Relaxed structures: I-4 BAsO4(100) on I4/mmm Ba2HfS4(001)

3 cells of BAsO4(100) on 4 of Ba2HfS4(001), with [001] along [1-10]; the film is strained by +4.3% and +2.3% in the plane and +0.5% along its normal. The learned potential PET-MAD placed the film on the substrate, for up to three pairs of terminations. DFT then relaxed up to 6 Å on each side of the interface, with the rest of the substrate held and the rest of the film rigid, and the same atoms of each slab alone.

The interface (27 As, 27 B, 24 Ba, 12 Hf, 108 O and 48 S atoms), relaxed in r2SCAN+rVV10:
246
Lattice="4.9221 4.9221 0 -9.8442 9.8442 0 0 0 57.6" pbc="T T F"
S -0.003 4.919 7.09
S 4.919 4.919 7.09
S -4.925 9.841 7.09
S -0.003 9.841 7.09
Ba -2.458 2.459 7.508
Ba -7.38 7.381 7.508
Ba -2.458 7.381 7.508
Ba -7.38 12.303 7.508
S 0.004 2.459 9.649
Hf -4.921 4.92 9.608
S -2.46 4.919 9.649
Hf 0.001 4.92 9.608
S 2.462 4.919 9.649
S -4.918 7.381 9.649
S 0.004 7.381 9.649
Hf -9.843 9.842 9.608
S -7.382 9.841 9.649
Hf -4.921 9.842 9.608
S -2.46 9.841 9.649
S -4.918 12.303 9.649
Ba -2.461 2.461 11.883
Ba 2.461 2.461 11.883
Ba -7.383 7.383 11.883
Ba -2.461 7.383 11.883
S 0 0 12.202
S -4.922 4.922 12.202
S 0 4.922 12.202
S -4.922 9.844 12.202
S -2.461 2.461 14.957
S 2.461 2.461 14.957
S -7.383 7.383 14.957
S -2.461 7.383 14.957
Ba 0 0 15.276
Ba -4.922 4.922 15.276
Ba 0 4.922 15.276
Ba -4.922 9.844 15.276
Hf -2.461 2.461 17.514
S 0 2.461 17.514
Hf 2.461 2.461 17.514
S -2.461 4.922 17.514
S 2.461 4.922 17.514
Hf -7.383 7.383 17.514
S -4.922 7.383 17.514
Hf -2.461 7.383 17.514
S 0 7.383 17.514
S -7.383 9.844 17.514
S -2.461 9.844 17.514
S -4.922 12.305 17.514
Ba 0 0 19.752
Ba -4.922 4.922 19.752
Ba 0 4.922 19.752
Ba -4.922 9.844 19.752
S -2.461 2.461 20.07
S 2.461 2.461 20.07
S -7.383 7.383 20.07
S -2.461 7.383 20.07
S 0 0 22.826
S -4.922 4.922 22.826
S 0 4.922 22.826
S -4.922 9.844 22.826
Ba -2.461 2.461 23.144
Ba 2.461 2.461 23.144
Ba -7.383 7.383 23.144
Ba -2.461 7.383 23.144
Hf -4.938 9.818 25.191
S 2.48 4.989 25.274
S -0.093 7.38 25.255
Hf 0.034 4.93 25.419
S -5.008 12.227 25.447
S 0.089 2.442 25.477
S -2.46 4.82 25.473
S -7.361 9.738 25.539
Hf -0.012 9.8 25.514
S -2.53 9.888 25.482
Hf -4.948 14.73 25.491
S -4.871 7.393 25.559
Ba -2.348 7.268 27.64
Ba 2.41 2.424 27.744
Ba -2.321 2.456 27.708
Ba -2.499 12.278 27.807
S 0.234 5.149 27.866
S -0.162 9.656 27.95
S -5.081 14.561 27.936
S -4.865 10.076 28.632
O 0.349 2.249 29.71
O -2.571 5.367 29.803
O -6.669 8.187 30.06
O -3.008 7.924 30.559
As -5.935 9.569 30.604
O -6.717 11.277 30.553
O 0.023 4.715 30.828
As 0.496 3.086 31.083
As -2.626 6.324 31.099
B -3.202 9.019 31.416
B -6.651 12.243 31.483
B 0.045 5.787 31.644
O -4.366 9.638 31.609
O 2.088 3.193 31.805
O -1.074 6.529 31.926
O -2.034 9.377 32.097
O -5.431 12.585 32.071
O 1.28 6.146 32.154
O -6.831 9.514 32.235
O -3.795 6.172 32.324
O -0.612 2.825 32.353
O -6.928 7.104 32.589
O -3.682 3.826 32.69
O 4.423 5.42 32.666
B -7.043 8.493 33.142
B -3.897 5.143 33.342
As -1.815 10.544 33.331
As -5.088 13.733 33.3
B -0.624 1.788 33.356
As 1.505 7.262 33.431
O -8.446 8.589 33.836
O -5.213 5.271 33.995
O -1.919 1.964 34.1
O 0.468 1.914 34.332
O -2.829 5.232 34.349
O -6.1 8.483 34.322
O 3.619 3.703 34.537
O -2.972 10.306 34.538
O 0.297 7.021 34.569
O 0.366 4.625 34.87
O -2.904 7.922 34.864
O -6.194 11.184 34.877
As 0.652 3.085 35.539
B -3.078 9.237 35.544
As -5.919 9.641 35.521
B -6.345 12.488 35.542
B 0.205 5.934 35.56
As -2.632 6.4 35.55
O 2.182 2.836 36.205
O -1.099 6.118 36.205
O -4.381 9.399 36.205
O 1.261 6.023 36.562
O -2.02 9.305 36.562
O -5.302 12.586 36.562
O -0.481 2.909 36.775
O -3.763 6.191 36.775
O -7.044 9.472 36.775
O -0.428 0.531 37.088
O -3.709 3.812 37.088
O -6.991 7.094 37.088
B -0.603 1.839 37.771
B -3.884 5.121 37.771
As 1.468 7.196 37.766
B -7.166 8.402 37.771
As -1.814 10.478 37.766
As -5.095 13.759 37.766
O -1.92 2.016 38.439
O -5.201 5.297 38.439
O -8.483 8.579 38.439
O 0.441 1.921 38.796
O -2.841 5.203 38.796
O -6.122 8.484 38.796
O 3.62 3.729 39.01
O 0.339 7.011 39.01
O -2.942 10.292 39.01
O 0.393 4.633 39.322
O -2.889 7.914 39.322
O -6.17 11.195 39.322
As 0.647 3.094 40
B 0.217 5.941 40.005
As -2.634 6.376 40
B -3.064 9.223 40.005
As -5.915 9.657 40
B -6.345 12.504 40.005
O 2.182 2.836 40.673
O -1.099 6.118 40.673
O -4.381 9.399 40.673
O 1.261 6.023 41.03
O -2.02 9.305 41.03
O -5.302 12.586 41.03
O -0.481 2.909 41.244
O -3.763 6.191 41.244
O -7.044 9.472 41.244
O -0.428 0.531 41.556
O -3.709 3.812 41.556
O -6.991 7.094 41.556
B -0.603 1.839 42.239
B -3.884 5.121 42.239
As 1.468 7.196 42.234
B -7.166 8.402 42.239
As -1.814 10.478 42.234
As -5.095 13.759 42.234
O -1.92 2.016 42.907
O -5.201 5.297 42.907
O -8.483 8.579 42.907
O 0.441 1.921 43.264
O -2.841 5.203 43.264
O -6.122 8.484 43.264
O 3.62 3.729 43.478
O 0.339 7.011 43.478
O -2.942 10.292 43.478
O 0.393 4.633 43.79
O -2.889 7.914 43.79
O -6.17 11.195 43.79
As 0.647 3.094 44.468
B 0.217 5.941 44.473
As -2.634 6.376 44.468
B -3.064 9.223 44.473
As -5.915 9.657 44.468
B -6.345 12.504 44.473
O 2.184 2.823 45.133
O -1.097 6.104 45.133
O -4.378 9.386 45.133
O 1.271 6.026 45.498
O -2.011 9.307 45.498
O -5.292 12.589 45.498
O -0.509 2.909 45.684
O -3.791 6.19 45.684
O -7.072 9.472 45.684
O -0.436 0.532 46.05
O -3.717 3.814 46.05
O -6.999 7.095 46.05
B -0.587 1.863 46.719
B -3.868 5.144 46.719
As 1.5 7.201 46.687
B -7.15 8.425 46.719
As -1.781 10.482 46.687
As -5.063 13.764 46.687
O -1.908 2.017 47.371
O -5.19 5.298 47.371
O -8.471 8.58 47.371
O 0.45 1.991 47.709
O -2.832 5.273 47.709
O -6.113 8.554 47.709
O 3.639 3.696 47.942
O 0.357 6.977 47.942
O -2.924 10.258 47.942
O 0.663 4.658 48.37
O -2.618 7.939 48.37
O -5.9 11.221 48.37
B -0.039 5.809 48.588
B -3.321 9.091 48.588
B -6.602 12.372 48.588
As 0.53 3.027 49.081
As -2.752 6.309 49.081
As -6.033 9.59 49.081
O 2.192 2.659 49.454
O -1.09 5.94 49.454
O -4.371 9.222 49.454
O -0.51 2.904 50.283
O -3.792 6.185 50.283
O -7.073 9.467 50.283

The strained slab of I-4 BAsO4(100) alone (27 As, 27 B and 108 O atoms), relaxed in r2SCAN+rVV10:
162
Lattice="4.9221 4.9221 0 -9.8442 9.8442 0 0 0 33.6" pbc="T T F"
O 0.321 1.773 6.548
O -2.96 5.055 6.548
O -6.241 8.336 6.548
O 0.04 4.467 7.372
O -3.242 7.748 7.372
O -6.523 11.03 7.371
As 0.445 2.817 7.745
As -2.836 6.098 7.745
As -6.117 9.38 7.745
B -0.073 5.523 8.229
B -3.354 8.804 8.228
B -6.635 12.086 8.229
O 2.072 2.966 8.464
O -1.209 6.247 8.465
O -4.491 9.528 8.465
O 1.107 5.9 8.88
O -2.175 9.181 8.88
O -5.456 12.463 8.88
O -0.598 2.717 9.115
O -3.879 5.999 9.115
O -7.16 9.281 9.115
O 4.348 5.275 9.438
O 1.067 8.556 9.438
O -2.215 11.838 9.438
B -0.729 1.675 10.088
B -4.01 4.957 10.088
As 1.332 7.046 10.127
B -7.292 8.239 10.088
As -1.95 10.327 10.127
As -5.231 13.608 10.127
O 2.862 6.746 10.768
O -0.419 10.028 10.768
O -3.7 13.309 10.768
O 0.312 1.743 11.138
O -2.969 5.025 11.137
O -6.251 8.306 11.138
O 3.449 3.546 11.327
O 0.168 6.827 11.327
O -3.113 10.108 11.327
O 0.228 4.453 11.663
O -3.053 7.734 11.662
O -6.335 11.016 11.663
As 0.504 2.919 12.33
B 0.065 5.764 12.338
As -2.777 6.2 12.33
B -3.216 9.046 12.338
As -6.058 9.482 12.33
B -6.498 12.327 12.338
O 2.038 2.665 12.997
O -1.243 5.947 12.997
O -4.525 9.228 12.997
O 1.117 5.852 13.354
O -2.164 9.133 13.354
O -5.446 12.415 13.354
O -0.625 2.738 13.568
O -3.907 6.019 13.568
O -7.188 9.301 13.568
O 4.35 5.282 13.88
O 1.069 8.563 13.88
O -2.213 11.845 13.88
B -0.747 1.668 14.563
B -4.028 4.95 14.563
As 1.324 7.025 14.558
B -7.31 8.231 14.563
As -1.958 10.306 14.558
As -5.239 13.588 14.558
O 2.858 6.767 15.231
O -0.423 10.048 15.231
O -3.704 13.33 15.231
O 0.297 1.75 15.589
O -2.985 5.032 15.589
O -6.266 8.313 15.589
O 3.477 3.558 15.802
O 0.195 6.84 15.802
O -3.086 10.121 15.802
O 0.249 4.462 16.114
O -3.033 7.743 16.114
O -6.314 11.024 16.114
As 0.503 2.923 16.792
B 0.073 5.77 16.797
As -2.778 6.205 16.792
B -3.208 9.052 16.797
As -6.059 9.486 16.792
B -6.489 12.333 16.797
O 2.038 2.665 17.465
O -1.243 5.947 17.465
O -4.525 9.228 17.465
O 1.117 5.852 17.823
O -2.164 9.133 17.823
O -5.446 12.415 17.823
O -0.625 2.738 18.036
O -3.907 6.019 18.036
O -7.188 9.301 18.036
O 4.35 5.282 18.349
O 1.069 8.563 18.349
O -2.213 11.845 18.349
B -0.747 1.668 19.031
B -4.028 4.95 19.031
As 1.324 7.025 19.026
B -7.31 8.231 19.031
As -1.958 10.306 19.026
As -5.239 13.588 19.026
O 2.858 6.767 19.699
O -0.423 10.048 19.699
O -3.704 13.33 19.699
O 0.297 1.75 20.057
O -2.985 5.032 20.057
O -6.266 8.313 20.057
O 3.477 3.558 20.27
O 0.195 6.84 20.27
O -3.086 10.121 20.27
O 0.249 4.462 20.583
O -3.033 7.743 20.583
O -6.314 11.024 20.583
As 0.503 2.923 21.26
B 0.073 5.77 21.265
As -2.778 6.205 21.26
B -3.208 9.052 21.265
As -6.059 9.486 21.26
B -6.489 12.333 21.265
O 2.041 2.652 21.926
O -1.241 5.933 21.926
O -4.522 9.215 21.926
O 1.127 5.855 22.29
O -2.155 9.136 22.29
O -5.436 12.418 22.29
O -0.653 2.738 22.476
O -3.935 6.019 22.476
O -7.216 9.3 22.476
O 4.342 5.283 22.842
O 1.061 8.565 22.842
O -2.22 11.846 22.842
B -0.731 1.691 23.511
B -4.012 4.973 23.511
As 1.356 7.03 23.479
B -7.294 8.254 23.511
As -1.925 10.311 23.479
As -5.207 13.592 23.479
O 2.87 6.768 24.163
O -0.411 10.05 24.163
O -3.693 13.331 24.163
O 0.306 1.82 24.501
O -2.976 5.102 24.501
O -6.257 8.383 24.501
O 3.495 3.524 24.734
O 0.213 6.806 24.734
O -3.068 10.087 24.734
O 0.519 4.487 25.162
O -2.762 7.768 25.162
O -6.044 11.05 25.162
B -0.183 5.638 25.38
B -3.465 8.919 25.38
B -6.746 12.201 25.38
As 0.386 2.856 25.873
As -2.896 6.137 25.873
As -6.177 9.419 25.873
O 2.048 2.488 26.247
O -1.234 5.769 26.247
O -4.515 9.05 26.247
O -0.654 2.733 27.075
O -3.936 6.014 27.075
O -7.217 9.296 27.075
